Relaxed structures: P63/mmc Ta4AlC3(0001) on Im-3m W(111)

9 cells of Ta4AlC3(0001) on 4 of W(111), with [2-1-10] along [10-1]; the film is strained by −4.5% and −4.5% in the plane and +3.9% along its normal. The learned potential PET-MAD placed the film on the substrate, for up to three pairs of terminations. DFT then relaxed up to 6 Å on each side of the interface, with the rest of the substrate held and the rest of the film rigid, and the same atoms of each slab alone.

The interface (9 Al, 27 C, 36 Ta and 52 W atoms), relaxed in r2SCAN+rVV10:
124
Lattice="8.9346 0 0 -4.4673 7.7376 0 0 0 35.84" pbc="T T F"
W -2.229 3.865 6.511
W 2.238 3.865 6.511
W -4.463 7.734 6.511
W 0.005 7.734 6.511
W 2.24 1.286 7.242
W 6.708 1.286 7.242
W 0.007 5.154 7.242
W 4.474 5.154 7.242
W 0.004 2.573 8.029
W 4.471 2.573 8.029
W -2.229 6.442 8.029
W 2.238 6.442 8.029
W -2.23 3.867 8.999
W 2.238 3.867 8.999
W -4.463 7.735 8.999
W 0.004 7.735 8.999
W 2.237 1.288 9.915
W 6.704 1.288 9.915
W 0.003 5.157 9.915
W 4.47 5.157 9.915
W 0.002 2.579 10.825
W 4.469 2.579 10.825
W -2.232 6.447 10.825
W 2.235 6.447 10.825
W 0 0 11.748
W 4.467 0 11.748
W -2.234 3.869 11.748
W 2.234 3.869 11.748
W 2.237 1.288 12.678
W 6.707 1.287 12.67
W 0.006 5.156 12.67
W 4.467 5.159 12.665
W 0.009 2.576 13.564
W 4.46 2.578 13.562
W 2.236 6.448 13.591
W -2.234 6.458 13.563
W -2.231 3.869 14.404
W 2.234 3.884 14.462
W 0.014 7.732 14.454
W 4.456 7.732 14.462
W 2.238 1.289 15.417
W 6.698 1.254 15.419
W 0.032 5.183 15.421
W 4.447 5.173 15.421
W -0.012 2.59 16.323
W 4.483 2.592 16.322
W -2.235 6.433 16.323
W 2.232 6.451 16.568
W -2.237 3.875 16.921
W 0.034 0.021 17.008
W 4.42 0.031 17
W 2.237 3.834 17.011
Ta 6.708 2.12 19.031
Ta -0.699 4.768 19.021
Ta 5.18 4.767 19.025
Ta 0.776 2.151 19.126
Ta 3.705 2.152 19.131
Ta -2.227 7.352 19.131
Ta 2.24 4.775 19.38
Ta 0.778 7.31 19.373
Ta 3.704 7.311 19.384
C -0.734 3.025 20.334
C 5.221 3.023 20.342
C -2.223 5.604 20.339
C 0.771 0.454 20.489
C 3.718 0.453 20.487
C 6.71 0.515 20.49
C 2.244 3.007 20.488
C 0.693 5.569 20.487
C 3.793 5.568 20.492
Ta -2.22 3.883 21.654
Ta -0.736 1.325 21.785
Ta 2.244 1.305 21.782
Ta 5.228 1.326 21.777
Ta 0.736 3.876 21.785
Ta 3.753 3.881 21.782
Ta -3.699 6.448 21.782
Ta -0.749 6.447 21.776
Ta 2.242 6.464 21.846
C 6.71 2.184 23.139
C -0.752 4.735 23.139
C 5.237 4.735 23.139
C 0.759 2.163 23.158
C 3.73 2.162 23.156
C 2.246 4.728 23.151
C -2.222 7.327 23.156
C 0.742 7.33 23.152
C 3.747 7.329 23.151
Ta 0.752 0.446 24.499
Ta 3.731 0.446 24.499
Ta 6.709 0.446 24.499
Ta -0.737 3.025 24.499
Ta 2.241 3.025 24.499
Ta 5.22 3.025 24.499
Ta -2.226 5.604 24.499
Ta 0.752 5.604 24.499
Ta 3.731 5.604 24.499
C -0.737 1.307 25.829
C 2.241 1.307 25.829
C 5.219 1.307 25.829
C -2.226 3.886 25.829
C 0.752 3.886 25.829
C 3.73 3.886 25.829
C -3.715 6.466 25.829
C -0.737 6.466 25.829
C 2.241 6.466 25.829
Ta 0.751 2.168 27.11
Ta 3.729 2.168 27.11
Ta 6.707 2.168 27.11
Ta -0.738 4.747 27.11
Ta 2.24 4.747 27.11
Ta 5.218 4.747 27.11
Ta -2.227 7.326 27.11
Ta 0.751 7.326 27.11
Ta 3.729 7.326 27.11
Al 0.75 0.44 29.355
Al 3.728 0.44 29.355
Al 6.706 0.44 29.355
Al -0.739 3.02 29.355
Al 2.239 3.02 29.355
Al 5.217 3.02 29.355
Al -2.228 5.599 29.355
Al 0.75 5.599 29.355
Al 3.728 5.599 29.355

The strained slab of P63/mmc Ta4AlC3(0001) alone (9 Al, 27 C and 36 Ta atoms), relaxed in r2SCAN+rVV10:
72
Lattice="8.9346 0 0 -4.4673 7.7376 0 0 0 24" pbc="T T F"
Ta 0.755 2.176 6.96
Ta 3.733 2.176 6.96
Ta 6.711 2.176 6.96
Ta -0.734 4.755 6.96
Ta 2.244 4.755 6.96
Ta 5.222 4.755 6.96
Ta -2.223 7.335 6.96
Ta 0.755 7.335 6.96
Ta 3.733 7.335 6.96
C 0.759 0.454 8.169
C 3.737 0.454 8.169
C 6.716 0.454 8.169
C -0.73 3.033 8.169
C 2.248 3.033 8.169
C 5.226 3.033 8.169
C -2.219 5.612 8.169
C 0.759 5.612 8.169
C 3.737 5.612 8.169
Ta -0.728 1.313 9.501
Ta 2.25 1.313 9.501
Ta 5.228 1.313 9.501
Ta -2.217 3.892 9.501
Ta 0.761 3.892 9.501
Ta 3.739 3.892 9.501
Ta -3.706 6.471 9.501
Ta -0.728 6.471 9.501
Ta 2.25 6.471 9.501
C 0.76 2.173 10.878
C 3.738 2.173 10.878
C 6.717 2.173 10.878
C -0.729 4.752 10.878
C 2.249 4.752 10.878
C 5.227 4.752 10.878
C -2.218 7.331 10.878
C 0.76 7.331 10.878
C 3.738 7.331 10.878
Ta 0.757 0.455 12.231
Ta 3.736 0.455 12.231
Ta 6.714 0.455 12.231
Ta -0.732 3.034 12.231
Ta 2.246 3.034 12.231
Ta 5.225 3.034 12.231
Ta -2.221 5.613 12.231
Ta 0.757 5.613 12.231
Ta 3.736 5.613 12.231
C -0.732 1.316 13.562
C 2.246 1.316 13.562
C 5.224 1.316 13.562
C -2.221 3.895 13.562
C 0.757 3.895 13.562
C 3.735 3.895 13.562
C -3.711 6.474 13.562
C -0.732 6.474 13.562
C 2.246 6.474 13.562
Ta 0.756 2.177 14.843
Ta 3.734 2.177 14.843
Ta 6.712 2.177 14.843
Ta -0.733 4.756 14.843
Ta 2.245 4.756 14.843
Ta 5.223 4.756 14.843
Ta -2.223 7.335 14.843
Ta 0.756 7.335 14.843
Ta 3.734 7.335 14.843
Al 0.755 0.449 17.087
Al 3.733 0.449 17.087
Al 6.711 0.449 17.087
Al -0.734 3.028 17.087
Al 2.244 3.028 17.087
Al 5.222 3.028 17.087
Al -2.223 5.608 17.087
Al 0.755 5.608 17.087
Al 3.733 5.608 17.087
